Relaxed structures from a DFT study of these cases:
- an N dangling bond (backed by three Ga) with S in place of the N near the interface of Al2O3 on GaN(0001)
- an N dangling bond (backed by three Ga) near the interface of Al2O3 on GaN(0001)

They can include metastable forms and reference structures, such as a clean host or a free molecule. Learned potentials proposed many of the starting structures, and made any amorphous part.

A periodic cell (Al52Ga75H3N74O79S, charge +1, net moment 1 μB), relaxed in r2SCAN:
284
Lattice="11.4785 0 0 -0.4415 11.47 0 -0.3313 -0.3754 23.6772" pbc="T T T"
N 7.876 5.496 0.04
N 0.777 10.143 0.04
N 8.724 2.455 0.106
N 2.538 3.96 0.085
N 10.922 4.757 0.129
N 6.541 0.19 0.231
N 0.328 1.705 0.195
N 4.799 6.251 0.172
N 6.949 8.566 0.157
N 3.93 9.402 0.186
N 10.002 7.846 0.289
N 9.145 10.901 0.288
Ga 5.156 1.492 0.665
Ga 2.164 2.166 0.7
Ga 7.35 3.743 0.665
Ga 4.316 4.466 0.75
Ga 2.543 10.632 0.74
Ga 10.445 2.997 0.77
Ga 1.194 5.118 0.816
Ga 9.578 6.007 0.803
Ga 6.587 6.75 0.769
Ga 3.608 7.609 0.823
Ga 0.256 8.449 0.832
Ga 5.68 9.858 0.827
Ga 10.949 11.37 0.798
Ga 8.292 0.741 0.851
Ga 8.659 9.101 0.885
N 5.184 1.444 2.665
N 2.11 2.197 2.677
N 10.497 2.971 2.726
N 7.396 3.733 2.676
N 4.307 4.491 2.716
N 1.225 5.251 2.745
N 6.537 6.791 2.735
N 3.451 7.568 2.749
N 2.54 10.623 2.71
N 10.949 11.381 2.744
N 8.285 0.697 2.781
N 9.616 6.019 2.756
N 0.347 8.34 2.758
N 8.721 9.098 2.811
N 5.651 9.862 2.767
Ga 3.434 0.936 3.343
Ga 5.643 3.215 3.33
Ga 6.507 0.191 3.371
Ga 0.352 1.7 3.364
Ga 8.724 2.487 3.374
Ga 2.555 3.967 3.364
Ga 10.935 4.746 3.392
Ga 7.844 5.499 3.361
Ga 4.773 6.268 3.358
Ga 1.675 7.045 3.357
Ga 10.053 7.805 3.39
Ga 6.957 8.572 3.407
Ga 3.872 9.366 3.373
Ga 0.796 10.121 3.402
Ga 9.177 10.889 3.4
N 6.517 0.183 5.32
N 3.423 0.936 5.304
N 0.347 1.694 5.322
N 8.74 2.471 5.33
N 5.644 3.224 5.294
N 2.54 3.982 5.321
N 10.942 4.748 5.343
N 7.849 5.517 5.314
N 4.76 6.29 5.31
N 1.663 7.042 5.316
N 10.062 7.808 5.339
N 6.966 8.589 5.35
N 3.866 9.357 5.323
N 0.783 10.106 5.345
N 9.184 10.883 5.349
Ga 4.314 4.5 5.927
Ga 3.427 7.566 5.945
Ga 11.389 -0.082 5.997
Ga 8.286 0.684 5.967
Ga 5.184 1.45 5.951
Ga 2.102 2.201 5.979
Ga 10.507 2.963 5.986
Ga 7.405 3.739 5.956
Ga 1.225 5.264 5.983
Ga 9.61 6.025 5.969
Ga 6.53 6.797 5.952
Ga 0.346 8.319 5.982
Ga 8.745 9.094 5.977
Ga 5.633 9.872 5.962
Ga 2.543 10.63 5.977
N -0.072 -0.098 7.949
N 8.294 0.667 7.916
N 5.176 1.448 7.894
N 2.098 2.197 7.936
N 10.521 2.949 7.943
N 7.417 3.737 7.902
N 4.315 4.509 7.868
N 9.609 6.019 7.916
N 6.543 6.811 7.893
N 3.425 7.57 7.893
N 0.35 8.309 7.934
N 8.767 9.088 7.923
N 5.632 9.88 7.905
N 2.534 10.627 7.922
N 1.219 5.259 7.953
Ga 8.741 2.448 8.548
Ga 5.638 3.231 8.508
Ga 2.574 3.976 8.546
Ga 4.77 6.297 8.49
Ga 6.981 8.613 8.52
Ga 3.865 9.357 8.542
Ga 6.514 0.2 8.56
Ga 3.426 0.928 8.589
Ga 0.352 1.665 8.638
Ga 10.908 4.746 8.585
Ga 7.846 5.525 8.563
Ga 1.679 7.052 8.579
Ga 10.07 7.784 8.59
Ga 0.792 10.078 8.617
Ga 9.197 10.876 8.584
N 5.633 3.254 10.428
N 4.782 6.32 10.408
N 6.989 8.666 10.445
N 6.489 0.249 10.501
N 3.401 0.924 10.537
N 8.743 2.448 10.48
N 2.603 3.974 10.502
N 7.816 5.533 10.518
N 10.072 7.751 10.538
N 3.854 9.372 10.476
N 9.22 10.884 10.524
N 0.349 1.633 10.626
N 10.877 4.743 10.553
N 1.698 7.028 10.555
N 0.803 10.015 10.574
Ga 1.225 5.216 11.01
Ga 7.393 3.72 11.053
Ga 4.377 4.557 11.075
Ga 6.51 6.869 11.077
Ga 3.488 7.586 11.093
Ga 8.772 9.109 11.098
Ga 5.631 9.923 11.068
Ga 8.28 0.668 11.184
Ga 5.146 1.523 11.175
Ga 2.125 2.213 11.212
Ga 10.477 2.928 11.151
Ga 2.538 10.611 11.212
Ga 9.536 6.021 11.285
Ga 0.339 8.237 11.262
Ga -0.51 11.271 11.305
H 8.315 0.594 12.715
O 1.109 5.035 12.836
O 6.586 7.39 12.832
O 4.786 1.949 12.939
O 7.319 3.365 12.869
O 4.779 4.787 12.907
O 3.88 7.506 12.887
O 9.076 8.96 12.918
O 5.329 10 12.876
O 1.837 2.461 13.042
O 10.397 3.009 13.077
O 9.037 6.131 13.131
O -0.247 10.706 13.088
O 2.555 10.836 13.085
O 0.229 7.855 13.159
Al 5.604 3.316 13.745
Al 8.143 7.673 13.67
Al 0.51 3.599 13.798
Al 5.295 8.385 13.812
Al 8.728 2.907 13.886
Al 4.027 6.065 13.923
Al 0.842 6.383 13.943
Al 4.16 10.899 13.944
Al 10.569 9.201 14.077
Al 1.132 11.145 14.304
Al 2.845 2.407 14.526
O 8.654 1.333 14.741
O -0.282 5.232 14.826
O 2.428 6.204 14.766
O 6.964 8.628 14.849
Al 9.346 5.739 14.918
O 5.538 0.477 15.003
O 4.119 3.614 14.985
O 4.246 9.424 14.971
O 5.085 6.863 15.056
O 9.653 7.631 15.093
O 3.048 0.744 15.204
O 0.413 0.791 15.161
O 6.653 2.983 15.219
O 8.98 4.019 15.181
O 0.71 9.631 15.227
O 9.438 10.247 15.209
Al 10.141 0.502 15.366
O 1.364 3.148 15.358
Al 7.026 1.179 15.587
O 7.529 5.948 15.634
Al 7.956 9.647 15.942
Al 6.503 7.322 16.124
Al 7.463 4.228 16.283
Al 4.504 0.847 16.494
Al 2.417 6.499 16.516
Al 0.621 1.973 16.628
Al -0.16 5.065 16.636
O 7.258 11.105 16.557
Al 4.343 3.975 16.718
Al 4.066 9.165 16.663
O 10.323 1.428 16.843
O 2.581 8.226 16.847
O 9.725 5.829 16.94
O 0.743 6.497 16.91
Al 0.975 9.115 16.889
Al 9.621 7.615 17.02
O 7.968 8.274 17.075
O 6.147 1.45 17.201
O 3.811 2.376 17.26
O 5.327 8.061 17.343
O 5.923 4.538 17.355
O 3.23 5.221 17.416
O 10.765 8.914 17.427
O -0.022 3.543 17.494
O 3.973 10.763 17.454
O 8.503 3.823 17.765
Al 9.566 2.465 18.022
Al 7.148 0.382 18.078
O 1.513 1.397 18.106
O 1.547 9.866 18.475
Al 9.06 5.366 18.681
O 8.492 1.2 18.764
Al 3.284 2.323 18.945
O 9.691 7.228 18.981
Al 5.066 7.687 19.056
Al 10.263 9.308 19.11
Al 1.523 -0.009 19.206
Al 5.89 4.646 19.183
O 5.904 10.81 19.246
O 2.126 3.679 19.34
O -0.637 11.023 19.308
Al 0.307 3.476 19.378
O 10.717 4.966 19.407
Al 2.929 5.322 19.379
O 4.651 6.02 19.42
O 3.746 8.826 19.418
O 8.675 10.125 19.365
Al 4.091 10.667 19.354
O 10.567 2.201 19.503
O 1.677 6.651 19.48
O 3.388 0.612 19.595
Al 1.937 8.46 19.648
Al 9.86 0.509 19.68
O 4.804 3.276 19.65
O 7.535 5.217 19.694
Al -0.207 6.668 19.816
O 6.481 8.112 19.944
Al 7.102 9.702 19.869
O 0.098 8.502 20.085
O 1.556 -0.23 21.141
O 6.71 2.067 21.344
O 0.529 3.638 21.314
O 3.081 5.097 21.288
O 3.999 10.652 21.323
O 9.318 0.636 21.416
O 2.044 8.759 21.439
Al 5.227 2.943 21.524
O 5.813 4.766 21.527
O 10.665 6.288 21.515
O 3.408 2.288 21.553
O 8.945 3.845 21.572
Al 7.601 5.137 21.626
O 7.225 9.771 21.644
Al 3.164 0.468 21.66
O 7.979 6.93 21.733
O 4.81 7.648 21.754
O 10.014 9.269 21.754
Al 0.462 9.625 21.753
Al 8.328 2.128 21.887
Al 2.231 3.64 21.862
Al 10.586 4.51 21.916
Al 6.606 8.083 21.885
Al 4.484 5.893 21.975
Al 3.668 9.034 21.998
Al 9.591 7.533 22.131
Al 8.753 10.486 22.141
H -0.022 1.306 22.85
H 6.243 -0.215 22.887
S 1.361 6.68 23.457
N 3.097 0.505 23.65
N 5.261 2.868 23.653

A periodic cell (Al52Ga75H3N74O79S, charge +2), relaxed in r2SCAN:
284
Lattice="11.4785 0 0 -0.4415 11.47 0 -0.3313 -0.3754 23.6772" pbc="T T T"
N 7.872 5.495 0.043
N 0.775 10.141 0.04
N 8.719 2.456 0.107
N 2.536 3.959 0.081
N 10.917 4.756 0.125
N 6.538 0.19 0.23
N 0.324 1.704 0.192
N 4.796 6.249 0.169
N 6.947 8.564 0.158
N 3.928 9.401 0.183
N 9.999 7.846 0.29
N 9.141 10.901 0.287
Ga 5.151 1.491 0.662
Ga 2.159 2.165 0.695
Ga 7.345 3.744 0.663
Ga 4.31 4.466 0.745
Ga 2.539 10.63 0.736
Ga 8.288 0.742 0.847
Ga 10.441 2.997 0.765
Ga 1.189 5.117 0.81
Ga 9.574 6.008 0.8
Ga 6.583 6.751 0.767
Ga 3.605 7.61 0.819
Ga 0.253 8.449 0.83
Ga 5.676 9.859 0.823
Ga 10.945 11.369 0.795
Ga 8.656 9.103 0.882
N 5.181 1.441 2.665
N 2.108 2.194 2.675
N 10.496 2.969 2.724
N 7.395 3.73 2.677
N 4.304 4.489 2.713
N 1.224 5.248 2.742
N 6.536 6.789 2.734
N 3.45 7.565 2.747
N 2.538 10.62 2.709
N 10.948 11.379 2.744
N 8.283 0.695 2.78
N 9.615 6.017 2.756
N 0.346 8.337 2.758
N 8.72 9.096 2.811
N 5.649 9.86 2.766
Ga 3.433 0.931 3.341
Ga 5.642 3.211 3.328
Ga 6.506 0.188 3.369
Ga 0.351 1.698 3.362
Ga 8.724 2.484 3.373
Ga 2.554 3.963 3.361
Ga 10.934 4.743 3.391
Ga 7.844 5.496 3.359
Ga 4.772 6.264 3.356
Ga 1.674 7.041 3.355
Ga 10.052 7.802 3.389
Ga 6.956 8.569 3.405
Ga 3.871 9.362 3.372
Ga 0.795 10.118 3.4
Ga 9.176 10.887 3.399
N 6.516 0.181 5.319
N 3.421 0.933 5.302
N 0.345 1.691 5.321
N 8.739 2.468 5.329
N 5.642 3.222 5.291
N 2.538 3.979 5.318
N 10.94 4.746 5.342
N 7.848 5.514 5.312
N 4.758 6.287 5.308
N 1.662 7.039 5.315
N 10.061 7.806 5.338
N 6.965 8.587 5.348
N 3.864 9.355 5.321
N 0.781 10.104 5.344
N 9.183 10.881 5.348
Ga 5.181 1.448 5.949
Ga 4.311 4.498 5.926
Ga 3.425 7.564 5.945
Ga 11.387 -0.083 5.997
Ga 8.285 0.683 5.966
Ga 2.1 2.199 5.979
Ga 10.506 2.962 5.986
Ga 7.403 3.738 5.954
Ga 1.223 5.262 5.984
Ga 9.608 6.024 5.97
Ga 6.528 6.795 5.952
Ga 0.344 8.318 5.983
Ga 8.743 9.093 5.977
Ga 5.631 9.87 5.961
Ga 2.54 10.629 5.976
N -0.071 -0.102 7.949
N 8.296 0.662 7.915
N 5.176 1.444 7.891
N 2.098 2.193 7.935
N 10.523 2.944 7.943
N 7.418 3.732 7.899
N 4.315 4.505 7.866
N 9.61 6.015 7.915
N 6.543 6.807 7.891
N 3.425 7.566 7.89
N 0.35 8.304 7.934
N 8.768 9.084 7.923
N 5.632 9.875 7.904
N 2.533 10.622 7.921
N 1.219 5.254 7.951
Ga 8.742 2.444 8.55
Ga 5.64 3.226 8.507
Ga 2.575 3.971 8.549
Ga 4.772 6.292 8.492
Ga 6.982 8.607 8.522
Ga 3.866 9.351 8.543
Ga 6.515 0.194 8.56
Ga 3.427 0.922 8.591
Ga 0.354 1.66 8.643
Ga 10.91 4.741 8.588
Ga 7.848 5.52 8.566
Ga 1.68 7.046 8.582
Ga 10.071 7.779 8.594
Ga 0.793 10.072 8.62
Ga 9.198 10.871 8.586
N 5.635 3.25 10.424
N 4.784 6.315 10.406
N 6.989 8.662 10.444
N 6.491 0.244 10.498
N 3.402 0.92 10.536
N 8.745 2.442 10.48
N 2.604 3.97 10.501
N 7.817 5.529 10.517
N 10.073 7.746 10.538
N 3.854 9.367 10.474
N 9.224 10.878 10.524
N 0.351 1.629 10.626
N 10.878 4.739 10.552
N 1.699 7.024 10.553
N 0.804 10.009 10.575
Ga 1.225 5.213 11.015
Ga 7.393 3.718 11.056
Ga 4.377 4.554 11.079
Ga 6.509 6.865 11.083
Ga 3.487 7.583 11.098
Ga 8.771 9.106 11.106
Ga 5.63 9.92 11.073
Ga 8.278 0.666 11.186
Ga 5.146 1.52 11.176
Ga 2.126 2.211 11.22
Ga 10.477 2.925 11.158
Ga 2.537 10.607 11.217
Ga 9.536 6.017 11.293
Ga 0.338 8.233 11.271
Ga -0.51 11.269 11.314
H 8.321 0.571 12.716
O 1.111 5.035 12.837
O 6.588 7.389 12.833
O 4.789 1.946 12.934
O 7.321 3.36 12.866
O 4.786 4.785 12.904
O 3.882 7.5 12.887
O 9.078 8.955 12.92
O 5.325 9.998 12.876
O 1.836 2.46 13.043
O 10.397 3.008 13.077
O 9.038 6.127 13.132
O -0.247 10.705 13.089
O 2.553 10.83 13.083
O 0.231 7.85 13.158
Al 5.606 3.313 13.747
Al 8.143 7.669 13.678
Al 0.508 3.601 13.803
Al 5.295 8.384 13.818
Al 8.727 2.907 13.891
Al 4.031 6.06 13.925
Al 0.846 6.382 13.949
Al 4.156 10.899 13.948
Al 10.569 9.197 14.087
Al 1.133 11.14 14.311
Al 2.843 2.404 14.531
O 8.657 1.327 14.733
O -0.279 5.227 14.825
O 2.433 6.199 14.766
O 6.963 8.628 14.85
Al 9.348 5.736 14.921
O 5.541 0.478 14.999
O 4.12 3.613 14.979
O 4.245 9.423 14.972
O 5.087 6.861 15.057
O 9.654 7.629 15.092
O 3.054 0.736 15.196
O 0.417 0.784 15.171
O 6.66 2.982 15.214
O 8.983 4.018 15.183
O 0.707 9.622 15.225
O 9.438 10.245 15.21
Al 10.142 0.5 15.369
O 1.364 3.144 15.359
Al 7.03 1.176 15.586
O 7.533 5.95 15.631
Al 7.955 9.648 15.944
Al 6.504 7.322 16.127
Al 7.463 4.229 16.28
Al 4.509 0.846 16.492
Al 2.422 6.502 16.515
Al 0.619 1.977 16.632
Al -0.155 5.07 16.637
O 7.26 11.107 16.558
Al 4.34 3.974 16.714
Al 4.068 9.167 16.664
O 10.32 1.44 16.84
O 2.585 8.226 16.849
O 9.728 5.829 16.94
O 0.742 6.511 16.895
Al 0.972 9.104 16.889
Al 9.619 7.614 17.023
O 7.967 8.273 17.076
O 6.148 1.453 17.198
O 3.807 2.374 17.251
O 5.919 4.541 17.347
O 5.327 8.061 17.344
O 3.225 5.218 17.417
O 10.761 8.914 17.427
O -0.011 3.552 17.498
O 3.974 10.765 17.455
O 8.498 3.826 17.766
Al 9.556 2.464 18.025
Al 7.144 0.384 18.077
O 1.517 1.403 18.111
O 1.544 9.863 18.474
Al 9.058 5.367 18.682
O 8.488 1.2 18.768
Al 3.268 2.316 18.931
O 9.687 7.224 18.982
Al 5.064 7.687 19.056
Al 10.263 9.312 19.107
Al 1.522 -0.011 19.205
Al 5.886 4.646 19.171
O 5.902 10.811 19.246
O -0.638 11.027 19.303
Al 0.303 3.476 19.378
O 2.124 3.678 19.35
O 10.71 4.963 19.419
Al 2.925 5.323 19.377
O 4.648 6.02 19.423
O 3.746 8.826 19.424
O 8.676 10.127 19.374
Al 4.091 10.667 19.353
O 10.562 2.202 19.501
O 1.67 6.65 19.477
O 3.386 0.611 19.597
O 4.8 3.275 19.642
Al 1.934 8.46 19.646
Al 9.858 0.51 19.681
O 7.528 5.217 19.691
Al -0.211 6.669 19.818
O 6.479 8.112 19.945
Al 7.099 9.703 19.869
O 0.093 8.505 20.087
O 1.553 -0.231 21.142
O 0.524 3.631 21.317
O 3.076 5.1 21.289
O 3.999 10.653 21.325
O 9.317 0.638 21.418
O 6.702 2.061 21.35
O 2.04 8.756 21.439
Al 5.22 2.943 21.505
O 5.809 4.761 21.531
O 10.665 6.291 21.52
O 3.409 2.288 21.558
O 8.937 3.845 21.572
Al 7.595 5.136 21.614
O 7.22 9.771 21.646
Al 3.163 0.468 21.651
O 7.975 6.928 21.736
Al 0.458 9.623 21.746
Al 2.228 3.638 21.849
O 4.809 7.646 21.758
O 10.012 9.27 21.761
Al 8.323 2.128 21.882
Al 10.581 4.51 21.904
Al 6.603 8.082 21.879
Al 4.483 5.892 21.966
Al 3.666 9.033 21.989
Al 9.587 7.534 22.128
Al 8.749 10.486 22.136
H -0.027 1.303 22.847
H 6.237 -0.216 22.885
S 1.36 6.679 23.455
N 3.095 0.504 23.65
N 5.258 2.866 23.657

A periodic cell (Al52Ga75H3N74O79S), relaxed in r2SCAN:
284
Lattice="11.4785 0 0 -0.4415 11.47 0 -0.3313 -0.3754 23.6772" pbc="T T T"
N 7.879 5.495 0.04
N 0.778 10.143 0.041
N 8.727 2.453 0.109
N 2.541 3.959 0.091
N 10.926 4.755 0.134
N 6.543 0.188 0.234
N 0.331 1.704 0.198
N 4.801 6.251 0.175
N 6.951 8.565 0.158
N 3.931 9.4 0.19
N 10.004 7.845 0.29
N 9.147 10.898 0.29
Ga 5.16 1.49 0.674
Ga 2.166 2.164 0.709
Ga 7.354 3.741 0.674
Ga 2.545 10.631 0.749
Ga 10.448 2.994 0.779
Ga 4.32 4.464 0.758
Ga 1.198 5.117 0.825
Ga 9.58 6.005 0.81
Ga 6.59 6.747 0.776
Ga 3.611 7.607 0.832
Ga 0.258 8.448 0.838
Ga 5.683 9.857 0.835
Ga 10.951 11.369 0.806
Ga 8.294 0.739 0.859
Ga 8.661 9.098 0.892
N 5.185 1.445 2.668
N 2.111 2.197 2.681
N 10.498 2.971 2.731
N 7.398 3.732 2.678
N 4.309 4.491 2.72
N 1.226 5.251 2.75
N 6.539 6.791 2.738
N 2.541 10.623 2.714
N 10.95 11.381 2.748
N 8.287 0.696 2.785
N 9.616 6.018 2.76
N 3.452 7.568 2.753
N 0.348 8.34 2.761
N 8.722 9.097 2.814
N 5.652 9.862 2.771
Ga 5.644 3.216 3.338
Ga 6.508 0.192 3.378
Ga 3.435 0.937 3.351
Ga 0.353 1.701 3.371
Ga 8.723 2.487 3.381
Ga 2.556 3.969 3.371
Ga 10.935 4.747 3.399
Ga 7.843 5.499 3.368
Ga 4.773 6.269 3.366
Ga 1.675 7.046 3.364
Ga 10.053 7.806 3.397
Ga 6.957 8.572 3.415
Ga 3.873 9.366 3.381
Ga 0.797 10.122 3.409
Ga 9.177 10.889 3.408
N 6.518 0.183 5.325
N 3.425 0.936 5.309
N 0.348 1.693 5.326
N 8.74 2.47 5.335
N 5.645 3.224 5.298
N 2.542 3.981 5.325
N 10.943 4.748 5.348
N 7.85 5.516 5.319
N 4.761 6.289 5.315
N 1.665 7.042 5.321
N 10.063 7.807 5.344
N 3.867 9.357 5.328
N 0.785 10.106 5.349
N 6.967 8.588 5.355
N 9.185 10.882 5.353
Ga 4.318 4.498 5.932
Ga 3.43 7.565 5.949
Ga 11.391 -0.085 6
Ga 8.288 0.681 5.972
Ga 5.187 1.448 5.956
Ga 2.105 2.199 5.982
Ga 10.509 2.961 5.989
Ga 7.407 3.737 5.961
Ga 1.227 5.263 5.986
Ga 9.611 6.023 5.973
Ga 6.532 6.795 5.957
Ga 0.348 8.318 5.985
Ga 8.747 9.092 5.981
Ga 5.635 9.87 5.967
Ga 2.546 10.629 5.981
N 8.293 0.668 7.922
N 5.175 1.45 7.901
N 2.097 2.198 7.94
N 10.52 2.95 7.947
N 7.415 3.738 7.909
N 4.315 4.51 7.874
N 9.608 6.019 7.921
N 6.542 6.812 7.899
N 3.425 7.572 7.898
N 0.349 8.31 7.938
N 8.767 9.089 7.929
N 5.632 9.881 7.911
N 2.534 10.627 7.927
N -0.074 -0.098 7.953
N 1.218 5.26 7.957
Ga 8.738 2.45 8.549
Ga 5.635 3.233 8.511
Ga 2.572 3.978 8.545
Ga 4.768 6.3 8.491
Ga 6.979 8.615 8.52
Ga 3.863 9.361 8.543
Ga 6.511 0.202 8.563
Ga 3.424 0.93 8.589
Ga 0.35 1.667 8.634
Ga 10.907 4.747 8.582
Ga 7.844 5.527 8.563
Ga 1.678 7.054 8.578
Ga 10.068 7.786 8.588
Ga 0.791 10.08 8.615
Ga 9.194 10.878 8.583
N 5.631 3.254 10.435
N 4.78 6.321 10.412
N 6.989 8.665 10.45
N 6.486 0.25 10.51
N 3.4 0.925 10.542
N 8.741 2.451 10.485
N 2.601 3.975 10.504
N 7.816 5.533 10.523
N 10.071 7.752 10.541
N 3.854 9.373 10.481
N 9.217 10.886 10.528
N 0.346 1.634 10.628
N 10.877 4.743 10.556
N 1.698 7.029 10.56
N 0.802 10.018 10.577
Ga 1.226 5.216 11.006
Ga 10.477 2.928 11.145
Ga 7.393 3.719 11.053
Ga 4.377 4.558 11.071
Ga 6.51 6.868 11.072
Ga 3.489 7.586 11.09
Ga 8.774 9.108 11.093
Ga 5.632 9.922 11.064
Ga 8.28 0.667 11.183
Ga 5.145 1.523 11.176
Ga 2.124 2.213 11.204
Ga 2.539 10.611 11.207
Ga 9.537 6.02 11.278
Ga 0.34 8.237 11.255
Ga -0.51 11.269 11.298
H 8.313 0.608 12.716
O 1.109 5.032 12.838
O 6.582 7.384 12.835
O 4.782 1.949 12.949
O 7.318 3.371 12.875
O 4.773 4.785 12.912
O 3.876 7.506 12.891
O 9.073 8.961 12.921
O 5.333 9.995 12.879
O 1.838 2.457 13.041
O 10.399 3.007 13.081
O 9.037 6.131 13.134
O -0.248 10.705 13.09
O 2.557 10.837 13.089
O 0.227 7.856 13.163
Al 5.605 3.319 13.744
Al 8.14 7.671 13.663
Al 0.515 3.593 13.793
Al 5.293 8.381 13.808
Al 8.731 2.906 13.883
Al 4.023 6.065 13.922
Al 0.84 6.381 13.939
Al 4.165 10.893 13.941
Al 10.568 9.2 14.07
Al 1.132 11.144 14.299
Al 2.854 2.406 14.518
O 8.654 1.335 14.748
O -0.284 5.236 14.829
O 2.424 6.204 14.77
Al 9.344 5.738 14.916
O 6.964 8.623 14.851
O 5.536 0.471 15.007
O 4.12 3.614 14.992
O 4.246 9.42 14.974
O 5.082 6.858 15.06
O 9.653 7.629 15.099
O 3.046 0.749 15.214
O 0.413 0.792 15.157
O 6.649 2.981 15.225
O 8.979 4.018 15.181
O 0.714 9.636 15.232
O 9.44 10.245 15.211
Al 10.142 0.5 15.363
O 1.367 3.147 15.357
Al 7.024 1.178 15.588
O 7.528 5.944 15.642
Al 7.958 9.643 15.941
Al 6.501 7.319 16.123
Al 7.464 4.224 16.286
Al 4.501 0.845 16.496
Al 2.415 6.494 16.519
Al 0.626 1.968 16.623
Al -0.163 5.059 16.636
O 7.257 11.099 16.556
Al 4.347 3.972 16.723
Al 4.065 9.161 16.664
O 10.328 1.419 16.845
O 2.578 8.223 16.85
O 9.724 5.827 16.944
O 0.746 6.482 16.928
Al 0.977 9.123 16.892
Al 9.623 7.614 17.02
O 7.969 8.273 17.078
O 6.148 1.445 17.204
O 3.816 2.374 17.272
O 5.327 8.059 17.345
O 5.926 4.532 17.365
O 3.236 5.221 17.418
O 10.769 8.911 17.431
O -0.027 3.534 17.492
O 3.974 10.76 17.456
O 8.507 3.818 17.768
Al 9.575 2.462 18.02
Al 7.151 0.378 18.077
O 1.509 1.39 18.103
O 1.55 9.867 18.479
Al 9.063 5.363 18.684
O 8.497 1.197 18.761
Al 3.298 2.325 18.959
O 9.693 7.229 18.984
Al 5.068 7.685 19.059
Al 10.264 9.301 19.115
Al 1.524 -0.008 19.21
Al 5.895 4.645 19.194
O 5.906 10.807 19.247
O 2.129 3.678 19.335
O -0.636 11.018 19.314
Al 0.311 3.474 19.379
O 10.723 4.965 19.401
Al 2.933 5.32 19.382
O 4.654 6.019 19.421
O 3.748 8.824 19.415
O 8.675 10.122 19.359
Al 4.092 10.665 19.356
O 10.571 2.198 19.505
O 1.683 6.649 19.487
O 3.391 0.611 19.595
Al 9.861 0.506 19.681
O 4.809 3.275 19.659
O 7.541 5.214 19.698
Al 1.939 8.46 19.652
Al -0.203 6.665 19.816
O 6.483 8.11 19.945
Al 7.104 9.699 19.871
O 0.103 8.498 20.086
O 1.559 -0.23 21.143
O 6.717 2.071 21.343
O 0.534 3.64 21.313
O 3.087 5.092 21.29
O 3.999 10.649 21.323
O 9.318 0.632 21.415
O 2.048 8.762 21.44
Al 5.233 2.943 21.542
O 5.817 4.769 21.526
O 10.665 6.284 21.513
O 3.407 2.287 21.551
O 8.951 3.843 21.574
Al 7.606 5.136 21.639
O 7.229 9.769 21.644
Al 3.165 0.466 21.671
O 7.982 6.931 21.733
O 10.016 9.268 21.749
O 4.811 7.647 21.753
Al 0.465 9.625 21.761
Al 8.332 2.127 21.895
Al 2.233 3.64 21.874
Al 10.591 4.508 21.927
Al 6.608 8.082 21.893
Al 4.486 5.892 21.984
Al 3.67 9.033 22.007
Al 9.594 7.531 22.136
Al 8.755 10.484 22.148
H 6.246 -0.217 22.89
H -0.02 1.303 22.854
S 1.363 6.679 23.461
N 3.1 0.503 23.652
N 5.263 2.868 23.652
